Relaxed crystal structures

KCu3O2 (P-3m1), relaxed in HSE06:
{"group": "P-3m1", "cell": {"a": 5.211, "c": 5.056}, "sites": [["K", "1a", 0, 0, 0], ["Cu", "3f", 0.5, 0, 0.5], ["O", "2d", "1/3", "2/3", 0.294]]}

Na3AgO2 (Ibam), relaxed in HSE06:
{"group": "Ibam", "cell": {"a": 5.448, "b": 10.876, "c": 5.927}, "sites": [["Na", "4b", 0.5, 0, 0.25], ["Na", "8g", 0, 0.2406, 0.25], ["Ag", "4c", 0, 0, 0], ["O", "8j", 0.2724, 0.1348, 0]]}

Rb3KO2 (R3m), relaxed in HSE06:
{"group": "R3m", "cell": {"a": 4.714, "c": 23.323}, "sites": [["K", "3a", 0, 0, 0.1235], ["Rb", "3a", 0, 0, 0.3768], ["Rb", "3a", 0, 0, 0.6261], ["Rb", "3a", 0, 0, 0.8729], ["O", "3a", 0, 0, 0.0029], ["O", "3a", 0, 0, 0.4979]]}

Cs3RbO2 (R3m), relaxed in HSE06:
{"group": "R3m", "cell": {"a": 4.225, "c": 41.797}, "sites": [["Rb", "3a", 0, 0, 0.1294], ["Cs", "3a", 0, 0, 0.3681], ["Cs", "3a", 0, 0, 0.6305], ["Cs", "3a", 0, 0, 0.8619], ["O", "3a", 0, 0, -0.0005], ["O", "3a", 0, 0, 0.4934]]}

CsK3O2 (R-3m), relaxed in HSE06:
{"group": "R-3m", "cell": {"a": 4.337, "c": 57.863}, "sites": [["Cs", "6c", 0, 0, 0.3086], ["K", "6c", 0, 0, 0.0813], ["K", "6c", 0, 0, 0.1837], ["K", "6c", 0, 0, 0.4494], ["O", "3a", 0, 0, 0], ["O", "3b", 0, 0, 0.5], ["O", "6c", 0, 0, 0.234]]}

CsRb3O2 (R-3m), relaxed in HSE06:
{"group": "R-3m", "cell": {"a": 4.294, "c": 71.336}, "sites": [["Cs", "6c", 0, 0, 0.313], ["Rb", "6c", 0, 0, 0.0741], ["Rb", "6c", 0, 0, 0.1838], ["Rb", "6c", 0, 0, 0.4419], ["O", "3a", 0, 0, 0], ["O", "3b", 0, 0, 0.5], ["O", "6c", 0, 0, 0.2418]]}

CsK3O2 (P-3m1), relaxed in HSE06:
{"group": "P-3m1", "cell": {"a": 4.313, "c": 20.248}, "sites": [["Cs", "2d", "1/3", "2/3", 0.0714], ["K", "2d", "1/3", "2/3", 0.7466], ["K", "2c", 0, 0, 0.3539], ["K", "2d", "1/3", "2/3", 0.4508], ["O", "1a", 0, 0, 0], ["O", "1b", 0, 0, 0.5], ["O", "2d", "1/3", "2/3", 0.3055]]}

Cs3KO2 (R-3m), relaxed in HSE06:
{"group": "R-3m", "cell": {"a": 4.281, "c": 76.118}, "sites": [["K", "6c", 0, 0, 0.3204], ["Cs", "6c", 0, 0, 0.0454], ["Cs", "6c", 0, 0, 0.4342], ["Cs", "6c", 0, 0, 0.1941], ["O", "6c", 0, 0, 0.3595], ["O", "6c", 0, 0, 0.1201]]}
